Relaxed surfaces of CaGdTl2 (Fm-3m)

Miller indices refer to the conventional cell with roughly a = 7.7 Å. A slab's termination, or an adsorbate's site, needn't be the most stable one. Unless it was free, the lattice is the bulk crystal's, which may come from another functional.

A (110) slab with N added as an adsorbate (6 Ca, 6 Gd, 1 N and 12 Tl atoms), relaxed in RPBE with the first 16 atoms held:
25
Lattice="9.6411 0 0 3.2137 9.0948 0 0 0 20.9463" pbc="T T F"
Tl 6.366 1.094 6.34
Tl 9.703 3.453 6.34
Tl 3.152 5.641 6.34
Tl 6.489 8.001 6.34
Ca 0 0 6.37
Ca 6.427 4.547 6.37
Gd 3.214 2.274 6.597
Gd 9.641 6.821 6.597
Ca 4.821 0 9.223
Tl 1.574 1.114 9.223
Gd 8.034 2.274 9.223
Tl 4.853 3.433 9.223
Ca 1.607 4.547 9.223
Tl 8.002 5.662 9.223
Gd 4.821 6.821 9.223
Tl 11.28 7.98 9.223
N 4.842 0.021 11.511
Gd 3.599 1.754 11.917
Gd 9.279 7.365 11.915
Ca 9.64 0.008 12.014
Ca 6.433 4.545 12.011
Tl 9.788 3.51 12.051
Tl 3.057 5.577 12.063
Tl 6.029 7.682 12.567
Tl 6.828 1.419 12.699

A (110) slab (6 Ca, 6 Gd and 12 Tl atoms), relaxed in RPBE with the first 16 atoms held:
24
Lattice="9.6411 0 0 3.2137 9.0948 0 0 0 20.9463" pbc="T T F"
Tl 6.366 1.094 6.34
Tl 9.703 3.453 6.34
Tl 3.152 5.641 6.34
Tl 6.489 8.001 6.34
Ca 0 0 6.37
Ca 6.427 4.547 6.37
Gd 3.214 2.274 6.597
Gd 9.641 6.821 6.597
Ca 4.821 0 9.223
Tl 1.574 1.114 9.223
Gd 8.034 2.274 9.223
Tl 4.853 3.433 9.223
Ca 1.607 4.547 9.223
Tl 8.002 5.662 9.223
Gd 4.821 6.821 9.223
Tl 11.28 7.98 9.223
Gd 3.214 2.275 11.846
Gd 9.643 6.82 11.846
Tl 6.36 1.09 12.126
Tl 9.708 3.455 12.128
Ca 6.426 4.547 12.084
Tl 3.147 5.639 12.127
Tl 6.493 8.001 12.125
Ca 3.213 9.093 12.083
